Relaxed structures from a DFT study of these cases:
- interstitial Ar in TiN (Fm-3m)
- a neutral N vacancy in TiN (Fm-3m)
- Ar trapped at a vacancy of N in TiN (Fm-3m)
- a neutral Ti vacancy in TiN (Fm-3m)
- Ar trapped at a vacancy of Ti in TiN (Fm-3m)
- Ar migration by the interstitial mechanism in TiN (Fm-3m); at rest Ar takes a site of N and pushes that atom out

They can include metastable forms, forms that only their symmetry keeps from distorting, and reference structures, such as a clean host or a free molecule. Many lattices were held, and may come from another functional. Learned potentials proposed many of the starting structures, and made any amorphous part.

A supercell (1 Ar, 64 N and 64 Ti atoms), relaxed in r2SCAN:
129
Lattice="0 8.4819 8.4819 8.4819 0 8.4819 8.4819 8.4819 0" pbc="T T T"
Ti 4.225 4.234 0.015
Ar 2.244 2.12 1.996
N 4.233 4.223 2.122
Ti 6.382 4.271 2.13
Ti 4.272 6.371 2.112
N 6.358 6.364 2.12
Ti 8.446 6.362 2.114
Ti 6.352 8.458 2.136
N 8.48 8.476 2.078
N 9.089 10.604 3.634
N 4.289 2.119 4.232
N 2.164 4.247 4.243
Ti 4.261 4.256 4.228
N 6.382 4.255 4.242
N 4.248 6.368 4.245
N 8.482 6.406 4.242
N 6.334 8.478 4.246
N 10.644 8.475 4.243
Ti 8.518 8.559 4.212
Ti 8.511 12.644 4.205
Ti 6.386 2.12 4.272
Ti 2.128 6.361 4.278
Ti 6.362 6.375 4.258
Ti 10.613 6.355 4.277
N 8.135 10.601 4.589
Ti 10.811 10.606 4.566
N 6.381 2.12 6.342
Ti 8.452 2.121 6.338
Ti 6.375 4.262 6.349
N 8.48 4.254 6.343
Ti 10.593 4.269 6.337
Ti 2.111 8.452 6.341
Ti 4.328 2.118 6.433
N 4.253 4.25 6.372
N 2.122 6.359 6.365
Ti 4.26 6.363 6.372
N 6.361 6.368 6.361
Ti 8.465 6.377 6.361
N 10.604 6.364 6.364
N 4.236 8.477 6.36
Ti 6.365 8.481 6.355
N 8.476 8.478 6.387
Ti 10.591 8.46 6.379
N 12.736 8.473 6.371
N 6.324 10.602 6.4
Ti 6.368 12.723 6.359
N 8.478 12.726 6.389
Ti 10.587 12.746 6.371
N 10.606 10.602 6.463
Ti 8.441 10.598 6.553
Ti 6.29 2.123 8.396
N 8.491 2.122 8.435
N 6.352 4.249 8.47
N 10.601 4.224 8.49
Ti 8.497 4.257 8.466
Ti 2.129 6.352 8.452
N 4.241 6.364 8.481
Ti 6.351 6.359 8.463
N 8.48 6.365 8.476
Ti 10.61 6.374 8.453
N 12.724 6.359 8.482
Ti 0.014 8.467 8.463
N 2.12 8.501 8.491
Ti 4.226 8.489 8.499
N 6.362 8.477 8.487
Ti 8.488 8.467 8.516
N 10.605 8.483 8.494
Ti 12.716 8.47 8.492
N 14.833 8.473 8.47
N 4.228 10.602 8.496
Ti 6.373 10.601 8.481
Ti 10.623 10.601 8.489
N 12.705 10.602 8.501
N 6.363 12.727 8.487
Ti 8.49 12.737 8.519
N 10.602 12.72 8.493
Ti 12.713 12.734 8.489
N 8.479 14.837 8.476
N 8.5 10.606 8.559
Ti 16.639 10.599 10.395
N 8.481 4.248 10.561
Ti 10.59 4.538 10.624
Ti 4.27 6.349 10.596
N 6.359 6.359 10.602
Ti 8.446 6.368 10.593
N 10.599 6.448 10.606
Ti 10.596 8.445 10.604
N 4.234 8.498 10.605
Ti 6.386 8.454 10.613
N 8.491 8.479 10.617
N 12.712 8.484 10.603
Ti 4.59 10.601 10.601
N 6.489 10.603 10.621
Ti 8.471 10.599 10.594
N 10.597 10.602 10.609
Ti 12.716 10.603 10.583
N 14.742 10.602 10.599
N 8.492 12.726 10.616
N 12.711 12.722 10.6
Ti 14.826 12.745 10.614
Ti 10.601 12.76 10.609
N 10.599 14.756 10.607
Ti 10.581 16.667 10.616
N 8.482 6.316 12.724
Ti 4.258 8.465 12.709
N 6.381 8.468 12.726
Ti 8.493 8.474 12.713
N 10.59 8.479 12.714
Ti 12.686 8.467 12.716
N 8.488 10.602 12.717
Ti 10.611 10.606 12.734
N 12.646 10.598 12.706
Ti 8.492 12.731 12.713
N 10.588 12.725 12.714
Ti 12.69 12.737 12.717
N 14.819 12.726 12.729
N 12.729 14.839 12.726
Ti 14.844 14.827 12.74
Ti 14.652 10.607 12.765
N 10.584 10.601 14.716
Ti 6.374 8.46 14.83
N 8.481 8.467 14.823
Ti 12.724 10.603 14.833
N 12.719 12.728 14.843
N 14.844 14.837 14.844
Ti 16.947 14.829 14.844
Ti 12.742 14.845 14.854
Ti 10.605 10.603 16.615
Ti 14.834 14.842 16.945

A supercell (1 Ar, 64 N and 64 Ti atoms), relaxed in r2SCAN:
129
Lattice="0 8.4819 8.4819 8.4819 0 8.4819 8.4819 8.4819 0" pbc="T T T"
Ar 2.437 2.438 1.805
N 8.306 8.305 1.969
N 4.26 4.259 2.123
Ti 6.383 4.262 2.121
N 6.345 6.344 2.118
Ti 4.263 6.382 2.121
Ti 6.321 8.444 2.122
N 9.645 9.643 3.077
N 4.223 2.115 4.235
N 2.115 4.223 4.235
Ti 4.238 4.237 4.226
N 6.369 4.245 4.246
N 4.246 6.369 4.246
N 8.48 6.369 4.244
N 6.37 8.479 4.244
Ti 8.537 8.537 4.189
Ti 6.374 2.121 4.266
Ti 2.122 6.374 4.266
Ti 6.367 6.366 4.255
N 10.751 8.307 4.418
N 8.308 10.75 4.418
Ti 10.596 10.595 4.453
Ti 8.455 2.123 6.348
Ti 10.6 4.263 6.34
Ti 2.123 8.454 6.348
N 8.479 8.479 6.349
Ti 4.264 10.599 6.34
Ti 4.267 2.117 6.373
N 6.364 2.122 6.36
N 4.246 4.245 6.363
N 8.477 4.244 6.354
Ti 2.118 4.266 6.373
Ti 6.361 4.255 6.363
N 10.606 6.344 6.378
N 2.123 6.363 6.36
Ti 4.256 6.36 6.364
N 6.361 6.36 6.363
Ti 8.47 6.364 6.357
Ti 10.604 8.442 6.409
N 4.245 8.476 6.354
Ti 6.365 8.469 6.357
N 12.743 8.478 6.383
N 6.345 10.605 6.378
Ti 8.443 10.603 6.409
N 10.597 10.596 6.419
N 8.479 12.742 6.383
Ti 6.351 2.121 8.457
N 8.488 2.118 8.501
Ti 4.243 4.242 8.479
N 6.362 4.242 8.478
Ti 8.5 4.238 8.48
N 10.602 4.261 8.465
Ti 2.122 6.35 8.457
N 4.243 6.361 8.478
Ti 6.361 6.359 8.469
N 8.478 6.369 8.479
Ti 10.597 6.384 8.463
N 12.722 6.364 8.485
N 2.119 8.487 8.501
Ti 4.239 8.499 8.48
N 6.369 8.477 8.479
Ti 8.489 8.488 8.504
N 10.605 8.498 8.489
Ti 12.712 8.484 8.49
N 14.823 8.477 8.465
N 4.262 10.601 8.465
Ti 6.385 10.596 8.463
N 8.499 10.604 8.489
Ti 10.613 10.612 8.473
N 12.725 10.605 8.481
N 6.365 12.721 8.485
Ti 8.485 12.711 8.49
N 10.606 12.724 8.481
N 8.478 14.822 8.465
N 8.485 4.225 10.607
Ti 6.347 4.267 10.604
Ti 4.268 6.346 10.604
N 6.365 6.364 10.601
Ti 8.457 6.377 10.601
N 10.6 6.513 10.607
N 4.226 8.483 10.607
Ti 6.378 8.457 10.601
N 8.492 8.492 10.607
Ti 10.617 8.482 10.583
N 12.717 8.501 10.604
Ti 4.609 10.554 10.65
N 6.513 10.599 10.607
Ti 8.482 10.616 10.583
N 10.613 10.613 10.594
Ti 12.728 10.614 10.592
N 14.784 10.598 10.608
Ti 16.753 10.594 10.61
N 8.501 12.716 10.604
Ti 10.615 12.727 10.592
N 12.724 12.723 10.597
Ti 8.444 14.801 10.604
N 10.599 14.783 10.608
Ti 10.595 16.752 10.609
Ti 10.555 4.609 10.651
Ti 8.478 4.26 12.728
Ti 6.369 6.368 12.737
N 8.479 6.38 12.729
Ti 4.261 8.477 12.728
N 6.381 8.478 12.729
Ti 8.497 8.497 12.713
N 10.601 8.491 12.712
Ti 12.696 8.487 12.721
N 8.492 10.6 12.712
Ti 10.622 10.621 12.726
N 12.717 10.6 12.706
Ti 8.488 12.695 12.721
N 10.601 12.716 12.706
Ti 12.716 12.715 12.725
N 14.826 12.74 12.729
N 12.741 14.825 12.728
Ti 14.799 10.604 12.759
Ti 10.605 14.798 12.759
N 10.598 10.597 14.692
N 8.478 8.478 14.823
N 12.721 12.72 14.842
N 14.845 14.845 14.842
Ti 16.949 14.85 14.838
Ti 14.851 16.948 14.838
Ti 14.841 12.741 14.851
Ti 12.742 14.84 14.851
Ti 10.556 10.555 16.594
Ti 8.483 8.482 16.94
Ti 14.841 14.84 16.945
Ti 12.726 12.725 16.957

A supercell (1 Ar, 64 N and 64 Ti atoms), relaxed in r2SCAN:
129
Lattice="0 8.4819 8.4819 8.4819 0 8.4819 8.4819 8.4819 0" pbc="T T T"
Ti 4.228 4.221 0.017
Ar 2.105 2.27 1.968
N 4.223 4.232 2.122
Ti 6.369 4.265 2.11
Ti 8.453 6.348 2.135
Ti 4.268 6.382 2.127
N 6.359 6.355 2.122
Ti 6.366 8.447 2.109
N 8.518 8.47 2.123
N 10.842 9.13 3.591
N 6.367 4.24 4.246
N 2.121 4.279 4.237
Ti 4.254 4.262 4.225
N 8.464 6.326 4.25
N 4.244 6.377 4.245
Ti 4.267 8.487 4.233
N 6.349 8.474 4.246
Ti 12.647 8.495 4.22
Ti 6.373 2.125 4.284
N 4.29 2.182 4.254
Ti 6.357 6.342 4.263
Ti 2.114 6.381 4.27
Ti 8.386 8.46 4.265
Ti 6.358 10.614 4.274
N 8.516 10.598 4.251
N 10.484 8.208 4.511
Ti 10.628 10.798 4.563
N 2.118 6.378 6.343
Ti 2.115 8.452 6.34
N 4.244 8.475 6.345
Ti 4.267 10.593 6.335
Ti 4.265 2.103 6.37
N 6.363 2.117 6.371
N 4.249 4.249 6.375
N 8.475 4.229 6.364
Ti 2.12 4.321 6.436
Ti 6.359 4.252 6.378
N 10.596 6.326 6.395
Ti 4.254 6.366 6.356
N 6.359 6.354 6.366
Ti 8.47 6.353 6.365
Ti 12.723 6.367 6.358
Ti 6.361 8.458 6.378
N 8.464 8.47 6.394
N 12.72 8.472 6.378
N 6.361 10.599 6.365
Ti 8.455 10.588 6.379
N 8.474 12.729 6.371
Ti 10.59 8.419 6.515
N 10.599 10.601 6.463
Ti 2.126 6.286 8.4
N 2.124 8.485 8.442
Ti 8.472 0.01 8.478
Ti 6.355 2.123 8.457
N 8.502 2.112 8.5
N 6.364 4.234 8.486
Ti 8.493 4.22 8.504
N 10.602 4.228 8.494
N 4.249 6.346 8.472
Ti 6.357 6.342 8.469
N 8.476 6.356 8.49
Ti 10.601 6.375 8.474
N 12.727 6.361 8.486
Ti 4.256 8.496 8.462
N 6.364 8.475 8.481
Ti 8.471 8.482 8.507
N 10.607 8.499 8.538
Ti 12.733 8.489 8.511
N 14.837 8.474 8.478
N 4.224 10.598 8.488
Ti 6.371 10.61 8.456
N 8.483 10.601 8.493
Ti 10.602 10.618 8.488
N 12.721 10.597 8.493
N 6.359 12.722 8.483
Ti 8.473 12.712 8.494
N 10.603 12.701 8.502
Ti 12.731 12.705 8.496
N 8.474 14.831 8.476
Ti 10.62 16.639 10.406
N 4.291 8.467 10.541
N 8.498 4.222 10.61
Ti 6.351 4.261 10.598
Ti 10.602 4.593 10.606
N 6.363 6.351 10.605
Ti 8.46 6.38 10.614
N 10.605 6.493 10.615
Ti 6.379 8.439 10.593
N 8.482 8.488 10.615
Ti 10.59 8.471 10.591
N 12.721 8.49 10.609
Ti 4.535 10.582 10.629
N 6.448 10.594 10.609
Ti 8.448 10.595 10.603
N 10.605 10.597 10.606
Ti 12.759 10.597 10.61
N 14.757 10.594 10.609
Ti 16.673 10.56 10.638
N 8.483 12.71 10.606
Ti 10.605 12.716 10.584
N 12.723 12.71 10.603
N 10.6 14.74 10.603
Ti 12.748 14.826 10.612
Ti 8.47 4.242 12.71
N 8.469 6.374 12.728
N 6.33 8.477 12.726
Ti 8.481 8.49 12.713
N 10.607 8.488 12.715
N 8.482 10.589 12.714
Ti 10.597 10.612 12.732
N 12.72 10.592 12.713
Ti 8.472 12.694 12.72
N 10.599 12.665 12.704
Ti 12.733 12.696 12.715
N 14.84 12.724 12.729
N 12.72 14.827 12.731
Ti 14.837 14.839 12.74
Ti 10.6 14.688 12.785
N 10.603 10.587 14.71
N 8.467 8.477 14.828
Ti 8.457 10.588 14.827
Ti 10.601 12.728 14.829
N 12.728 12.717 14.843
N 14.839 14.84 14.846
Ti 16.946 14.851 14.835
Ti 14.838 16.946 14.848
Ti 14.844 12.738 14.856
Ti 10.605 10.597 16.61
Ti 14.839 14.828 16.947

A supercell (63 N and 64 Ti atoms), relaxed in r2SCAN:
127
Lattice="0 8.4819 8.4819 8.4819 0 8.4819 8.4819 8.4819 0" pbc="T T T"
Ti 0.004 0.004 0.005
Ti 4.236 4.236 0.004
N 4.231 4.231 2.122
Ti 6.348 4.243 2.117
Ti 4.243 6.348 2.117
N 6.361 6.361 2.12
Ti 8.479 6.374 2.123
Ti 6.374 8.479 2.123
N 8.491 8.491 2.119
Ti 4.236 0.004 4.237
N 4.231 2.122 4.231
Ti 6.348 2.117 4.243
Ti 0.004 4.236 4.237
N 2.122 4.231 4.231
Ti 4.236 4.236 4.236
N 6.362 4.241 4.241
Ti 2.117 6.348 4.243
N 4.241 6.362 4.241
Ti 6.36 6.361 4.245
N 8.479 6.36 4.242
Ti 10.603 6.372 4.242
N 6.36 8.48 4.242
Ti 8.486 8.486 4.237
N 10.602 8.489 4.234
Ti 6.372 10.603 4.242
N 8.489 10.602 4.234
Ti 10.602 10.602 4.313
Ti 4.243 2.117 6.348
Ti 2.117 4.243 6.348
N 6.361 2.12 6.361
Ti 8.479 2.123 6.375
N 4.241 4.241 6.362
Ti 6.361 4.244 6.361
N 8.479 4.242 6.361
Ti 10.603 4.242 6.372
N 2.12 6.361 6.361
Ti 4.244 6.361 6.361
N 6.361 6.361 6.362
Ti 8.478 6.36 6.36
N 10.602 6.361 6.361
Ti 12.726 6.362 6.363
Ti 2.123 8.479 6.374
N 4.242 8.48 6.361
Ti 6.36 8.478 6.36
N 8.481 8.481 6.36
Ti 10.601 8.481 6.35
N 12.724 8.48 6.362
Ti 4.241 10.603 6.372
N 6.361 10.602 6.361
Ti 8.48 10.601 6.35
N 10.602 10.603 6.368
Ti 6.362 12.726 6.363
N 8.48 12.725 6.362
Ti 6.374 2.123 8.479
N 8.491 2.119 8.491
N 6.36 4.242 8.48
Ti 8.486 4.237 8.486
N 10.602 4.234 8.489
Ti 2.123 6.375 8.479
N 4.242 6.36 8.48
Ti 6.359 6.36 8.479
N 8.481 6.36 8.481
Ti 10.601 6.351 8.481
N 12.724 6.362 8.481
N 2.118 8.491 8.491
Ti 4.236 8.486 8.486
N 6.36 8.481 8.481
Ti 8.487 8.487 8.487
N 10.604 8.477 8.477
Ti 12.717 8.486 8.486
N 14.842 8.481 8.482
N 4.233 10.602 8.489
Ti 6.35 10.601 8.481
N 8.477 10.604 8.477
Ti 10.599 10.599 8.479
N 12.726 10.602 8.478
N 6.362 12.725 8.48
Ti 8.486 12.717 8.486
N 10.602 12.726 8.478
Ti 12.718 12.718 8.487
N 8.481 14.842 8.482
Ti 6.372 4.241 10.603
N 8.489 4.233 10.602
Ti 10.602 4.313 10.603
Ti 4.241 6.372 10.603
N 6.361 6.361 10.602
Ti 8.481 6.35 10.602
N 10.602 6.368 10.603
N 4.233 8.489 10.602
Ti 6.351 8.481 10.601
N 8.477 8.477 10.604
Ti 10.598 8.479 10.598
N 12.726 8.478 10.602
Ti 4.312 10.602 10.602
N 6.368 10.603 10.603
Ti 8.479 10.599 10.599
N 10.602 10.602 10.602
Ti 12.725 10.606 10.606
N 14.836 10.602 10.602
Ti 16.892 10.602 10.602
N 8.478 12.726 10.602
Ti 10.605 12.726 10.605
N 12.727 12.727 10.6
N 10.601 14.836 10.602
Ti 10.602 16.891 10.602
Ti 6.362 6.363 12.726
N 8.48 6.362 12.725
N 6.362 8.48 12.725
Ti 8.486 8.486 12.717
N 10.602 8.478 12.726
Ti 12.718 8.487 12.718
N 8.478 10.602 12.726
Ti 10.605 10.606 12.726
N 12.727 10.6 12.727
Ti 8.487 12.718 12.718
N 10.6 12.727 12.727
Ti 12.717 12.717 12.717
N 14.844 12.723 12.723
N 12.723 14.844 12.723
N 8.481 8.481 14.843
N 10.601 10.602 14.836
N 12.723 12.723 14.844
N 14.843 14.843 14.843
Ti 16.96 14.843 14.843
Ti 14.843 16.96 14.844
Ti 10.602 10.602 16.892
Ti 14.843 14.844 16.96

A supercell (1 Ar, 63 N and 64 Ti atoms), relaxed in r2SCAN:
128
Lattice="0 8.4819 8.4819 8.4819 0 8.4819 8.4819 8.4819 0" pbc="T T T"
Ti 0.01 0.011 0.012
Ti 4.228 4.229 0.011
Ar 2.122 2.124 2.12
N 4.224 4.225 2.121
Ti 6.37 4.271 2.121
Ti 4.27 6.371 2.121
N 6.361 6.362 2.122
Ti 8.452 6.353 2.123
Ti 6.353 8.453 2.123
N 8.497 8.498 2.123
Ti 4.229 0.009 4.231
N 4.225 2.119 4.227
Ti 0.009 4.23 4.231
N 2.119 4.226 4.227
Ti 4.23 4.231 4.232
N 6.366 4.244 4.246
N 4.244 6.367 4.246
N 8.478 6.358 4.245
N 6.358 8.479 4.245
Ti 8.493 8.493 4.234
N 10.602 8.498 4.227
N 8.497 10.603 4.227
Ti 6.37 2.12 4.272
Ti 10.602 6.345 4.271
Ti 2.119 6.37 4.273
Ti 6.361 6.362 4.258
Ti 6.345 10.603 4.271
Ti 10.606 10.606 4.552
Ti 10.602 4.27 6.347
Ti 4.269 10.603 6.347
Ti 4.27 2.12 6.372
N 6.361 2.121 6.363
Ti 8.452 2.122 6.354
N 4.244 4.244 6.368
N 8.478 4.243 6.36
Ti 2.119 4.271 6.371
Ti 6.361 4.256 6.363
N 2.12 6.362 6.363
Ti 4.255 6.362 6.363
N 6.361 6.361 6.363
Ti 8.467 6.36 6.362
N 10.602 6.362 6.363
Ti 2.121 8.452 6.354
N 4.243 8.479 6.36
Ti 6.359 8.468 6.362
N 8.479 8.479 6.365
Ti 10.602 8.454 6.38
N 12.726 8.48 6.367
N 6.361 10.603 6.363
Ti 8.453 10.603 6.38
N 8.479 12.727 6.366
N 10.601 10.602 6.462
Ti 6.353 2.122 8.454
N 8.497 2.122 8.499
N 6.358 4.243 8.48
Ti 8.494 4.232 8.496
N 10.602 4.225 8.5
Ti 2.121 6.353 8.454
N 4.243 6.359 8.48
Ti 6.36 6.36 8.469
N 8.479 6.364 8.481
Ti 10.602 6.378 8.455
N 12.726 6.365 8.481
N 2.121 8.498 8.499
Ti 4.232 8.494 8.495
N 6.363 8.479 8.481
Ti 8.488 8.488 8.49
N 10.604 8.487 8.489
Ti 12.716 8.489 8.491
N 14.838 8.479 8.48
N 4.225 10.603 8.499
Ti 6.378 10.603 8.455
N 8.487 10.605 8.489
Ti 10.599 10.6 8.46
N 12.717 10.603 8.489
N 6.364 12.727 8.481
Ti 8.489 12.717 8.491
N 10.602 12.718 8.489
Ti 12.715 12.716 8.49
N 8.478 14.839 8.48
N 8.498 4.225 10.604
Ti 6.345 4.269 10.604
Ti 10.606 4.553 10.608
Ti 4.269 6.346 10.604
N 6.361 6.362 10.604
Ti 8.453 6.378 10.604
N 10.601 6.462 10.604
N 4.225 8.498 10.604
Ti 6.378 8.454 10.604
N 8.487 8.488 10.606
Ti 10.599 8.46 10.601
N 12.717 8.488 10.604
Ti 4.552 10.607 10.608
N 6.461 10.602 10.604
Ti 8.459 10.6 10.601
N 10.602 10.603 10.604
Ti 12.745 10.605 10.607
N 14.744 10.603 10.605
Ti 16.653 10.598 10.6
N 8.487 12.718 10.604
Ti 10.605 12.746 10.607
N 12.717 12.718 10.602
N 10.603 14.745 10.605
Ti 10.598 16.654 10.6
N 8.479 6.365 12.728
N 6.364 8.48 12.728
Ti 8.489 8.489 12.718
N 10.602 8.488 12.719
Ti 12.715 8.489 12.717
N 8.487 10.603 12.719
Ti 10.605 10.606 12.748
N 12.717 10.601 12.719
Ti 8.488 12.716 12.717
N 10.6 12.718 12.719
Ti 12.716 12.717 12.718
N 14.841 12.726 12.727
N 12.725 14.842 12.727
Ti 14.845 14.845 12.739
N 10.603 10.603 14.745
N 8.478 8.479 14.84
N 12.725 12.726 14.843
Ti 14.844 12.738 14.847
Ti 12.737 14.845 14.847
N 14.843 14.844 14.845
Ti 16.949 14.843 14.845
Ti 14.843 16.949 14.845
Ti 10.598 10.598 16.654
Ti 14.843 14.843 16.951

A supercell (64 N and 63 Ti atoms), relaxed in r2SCAN:
127
Lattice="0 8.4819 8.4819 8.4819 0 8.4819 8.4819 8.4819 0" pbc="T T T"
Ti 2.065 2.065 0
Ti 4.24 4.241 0
Ti 2.064 0 2.066
N 2.117 2.118 2.117
N 4.24 4.241 2.118
N 6.363 6.363 2.117
Ti 8.481 6.415 2.066
Ti 6.415 8.482 2.067
N 8.481 8.482 2.185
Ti 4.24 0 4.24
N 4.24 2.118 4.241
Ti -0.001 4.241 4.24
N 2.117 4.241 4.241
Ti 4.238 4.239 4.239
N 6.363 4.241 4.241
Ti 8.481 4.241 4.24
N 4.24 6.364 4.241
Ti 6.364 6.365 4.238
N 8.481 6.364 4.232
Ti 10.596 6.365 4.24
Ti 4.24 8.482 4.241
N 6.363 8.482 4.232
N 10.599 8.482 4.232
Ti 6.364 10.596 4.24
N 8.481 10.6 4.231
Ti 10.596 10.596 4.238
Ti 8.481 8.483 4.287
Ti 6.416 0 6.415
N 6.363 2.117 6.363
Ti 8.481 2.067 6.415
N 4.241 4.241 6.364
Ti 6.364 4.238 6.364
N 8.481 4.233 6.364
Ti 10.596 4.24 6.364
N 2.116 6.363 6.363
Ti 4.237 6.364 6.365
N 6.36 6.361 6.361
Ti 8.481 6.36 6.36
N 10.604 6.36 6.36
Ti 12.725 6.366 6.367
Ti 2.065 8.481 6.414
N 4.231 8.482 6.364
Ti 6.359 8.481 6.359
N 8.48 8.481 6.377
Ti 10.601 8.482 6.361
N 12.731 8.482 6.363
Ti 4.239 10.597 6.364
N 6.359 10.605 6.36
Ti 8.481 10.602 6.362
N 10.603 10.604 6.359
Ti 12.723 10.599 6.367
Ti 6.366 12.726 6.366
N 8.481 12.732 6.363
Ti 10.598 12.724 6.366
Ti 8.481 14.897 6.417
Ti 6.414 2.066 8.481
N 8.482 2.185 8.482
Ti 4.24 4.24 8.481
N 6.364 4.232 8.482
N 10.599 4.232 8.481
Ti 8.482 4.287 8.482
Ti 2.067 6.415 8.481
N 4.232 6.364 8.482
Ti 6.359 6.361 8.481
N 8.48 6.377 8.481
Ti 10.601 6.362 8.481
N 12.731 6.363 8.482
Ti 14.897 6.417 8.482
N 2.184 8.483 8.482
Ti 4.286 8.482 8.482
N 6.376 8.481 8.481
Ti 8.481 8.482 8.481
N 10.586 8.482 8.482
Ti 12.676 8.481 8.481
N 14.778 8.482 8.481
N 4.231 10.6 8.481
Ti 6.361 10.601 8.481
N 8.481 10.586 8.482
Ti 10.602 10.602 8.482
N 12.73 10.599 8.481
N 6.363 12.732 8.482
Ti 8.481 12.676 8.48
N 10.598 12.731 8.482
N 8.48 14.778 8.481
Ti 8.481 2.066 10.546
Ti 6.364 4.24 10.596
N 8.481 4.232 10.6
Ti 10.596 4.238 10.597
Ti 4.239 6.364 10.596
N 6.359 6.36 10.604
Ti 8.481 6.362 10.602
N 10.603 6.359 10.603
Ti 12.722 6.367 10.598
N 4.23 8.481 10.6
Ti 6.361 8.482 10.602
N 8.481 8.482 10.586
Ti 10.602 8.482 10.604
N 12.73 8.482 10.599
Ti 4.237 10.597 10.597
N 6.358 10.603 10.603
Ti 8.482 10.603 10.603
N 10.602 10.603 10.602
Ti 12.724 10.599 10.598
N 14.846 10.6 10.6
Ti 6.366 12.723 10.599
N 8.481 12.731 10.599
Ti 10.598 12.725 10.599
N 12.721 12.722 10.599
N 10.599 14.846 10.6
Ti 6.366 6.367 12.725
N 8.481 6.363 12.732
Ti 10.598 6.367 12.723
N 6.362 8.482 12.732
Ti 8.48 8.481 12.677
N 10.598 8.482 12.731
Ti 6.366 10.599 12.723
N 8.481 10.599 12.731
Ti 10.598 10.598 12.725
N 12.721 10.6 12.722
N 10.599 12.722 12.722
Ti 12.724 12.725 12.724
N 14.845 12.722 12.722
N 12.721 14.846 12.722
N 8.48 8.481 14.779
N 10.599 10.6 14.846
N 12.721 12.722 14.845
N 14.845 14.846 14.846

A supercell (1 Ar, 64 N and 63 Ti atoms), relaxed in r2SCAN:
128
Lattice="0 8.4819 8.4819 8.4819 0 8.4819 8.4819 8.4819 0" pbc="T T T"
Ar 8.48 8.482 0.002
N 2.116 2.118 2.115
Ti 4.236 2.119 2.116
N 4.24 4.242 2.116
N 6.361 6.362 2.116
N 8.482 8.484 2.387
Ti 2.117 2.119 4.234
N 4.24 2.12 4.239
N 2.118 4.242 4.239
Ti 4.239 4.241 4.237
N 6.361 4.242 4.239
Ti 8.48 4.241 4.238
N 4.24 6.363 4.238
Ti 6.361 6.363 4.234
N 8.481 6.356 4.245
Ti 10.6 6.363 4.237
N 6.355 8.483 4.245
N 10.607 8.482 4.245
N 8.48 10.609 4.245
Ti 8.48 8.482 4.322
Ti 6.371 0.002 6.37
Ti 4.24 2.119 6.36
N 6.361 2.119 6.359
Ti 2.118 4.242 6.359
N 4.24 4.242 6.359
Ti 6.361 4.237 6.359
N 8.481 4.248 6.353
Ti 10.6 4.241 6.359
N 2.118 6.362 6.359
Ti 4.235 6.363 6.359
N 6.359 6.361 6.357
Ti 8.48 6.362 6.359
N 10.603 6.36 6.357
Ti 12.725 6.364 6.36
N 4.246 8.483 6.353
Ti 6.361 8.482 6.359
N 8.48 8.483 6.396
Ti 10.598 8.482 6.36
N 12.714 8.483 6.352
N 6.358 10.605 6.357
Ti 8.48 10.601 6.36
N 10.602 10.604 6.356
N 8.481 12.716 6.353
Ti 6.369 2.112 8.479
N 8.482 2.388 8.479
Ti 4.239 4.241 8.479
N 6.355 4.249 8.479
N 10.607 4.249 8.478
Ti 12.721 4.241 8.479
Ti 8.48 4.325 8.479
Ti 2.111 6.37 8.479
N 4.247 6.357 8.479
Ti 6.361 6.362 8.479
N 8.48 6.399 8.479
Ti 10.598 6.364 8.479
N 12.714 6.356 8.479
Ti 14.852 6.373 8.48
N 2.387 8.483 8.48
Ti 4.324 8.482 8.479
N 6.398 8.483 8.479
Ti 8.48 8.482 8.478
N 10.563 8.482 8.478
Ti 12.636 8.483 8.479
N 14.574 8.481 8.477
N 4.247 10.609 8.478
Ti 6.362 10.601 8.479
N 8.48 10.566 8.479
Ti 10.6 10.602 8.478
N 12.714 10.608 8.478
Ti 8.481 12.64 8.479
N 6.354 12.716 8.479
N 10.606 12.716 8.478
N 8.479 14.578 8.477
Ti 8.479 2.111 10.589
Ti 6.361 4.24 10.598
N 8.48 4.249 10.605
Ti 10.599 4.238 10.597
Ti 4.239 6.363 10.598
N 6.359 6.36 10.601
Ti 8.48 6.364 10.597
N 10.602 6.36 10.601
Ti 12.722 6.363 10.598
Ti 2.11 8.481 10.59
N 4.247 8.482 10.605
Ti 6.362 8.482 10.597
N 8.48 8.482 10.562
Ti 10.6 8.482 10.598
N 12.714 8.482 10.604
Ti 14.85 8.482 10.591
N 6.358 10.604 10.601
Ti 8.48 10.602 10.598
N 10.602 10.604 10.6
Ti 12.726 10.601 10.598
N 14.843 10.602 10.599
Ti 6.361 12.724 10.598
N 8.48 12.716 10.604
Ti 10.6 12.727 10.598
N 12.721 12.723 10.598
N 10.601 14.845 10.599
Ti 8.481 14.851 10.591
Ti 8.481 8.482 12.636
Ti 8.48 4.242 12.72
Ti 6.362 6.364 12.723
N 8.481 6.356 12.713
Ti 10.6 6.363 12.721
Ti 4.24 8.482 12.72
N 6.354 8.483 12.713
N 10.606 8.482 12.713
Ti 12.721 8.482 12.719
Ti 6.362 10.601 12.721
N 8.48 10.607 12.713
Ti 10.6 10.601 12.724
N 12.721 10.602 12.719
Ti 14.843 10.602 12.719
N 10.6 12.723 12.719
Ti 12.722 12.724 12.721
N 14.843 12.723 12.719
N 12.721 14.845 12.719
N 8.479 8.481 14.575
Ti 8.48 10.593 14.85
N 10.6 10.602 14.842
Ti 12.72 10.601 14.841
N 12.721 12.723 14.841
Ti 14.843 12.727 14.842
N 14.845 14.846 14.843
Ti 8.482 6.371 14.851
Ti 10.591 8.482 14.851
Ti 10.591 10.593 16.96
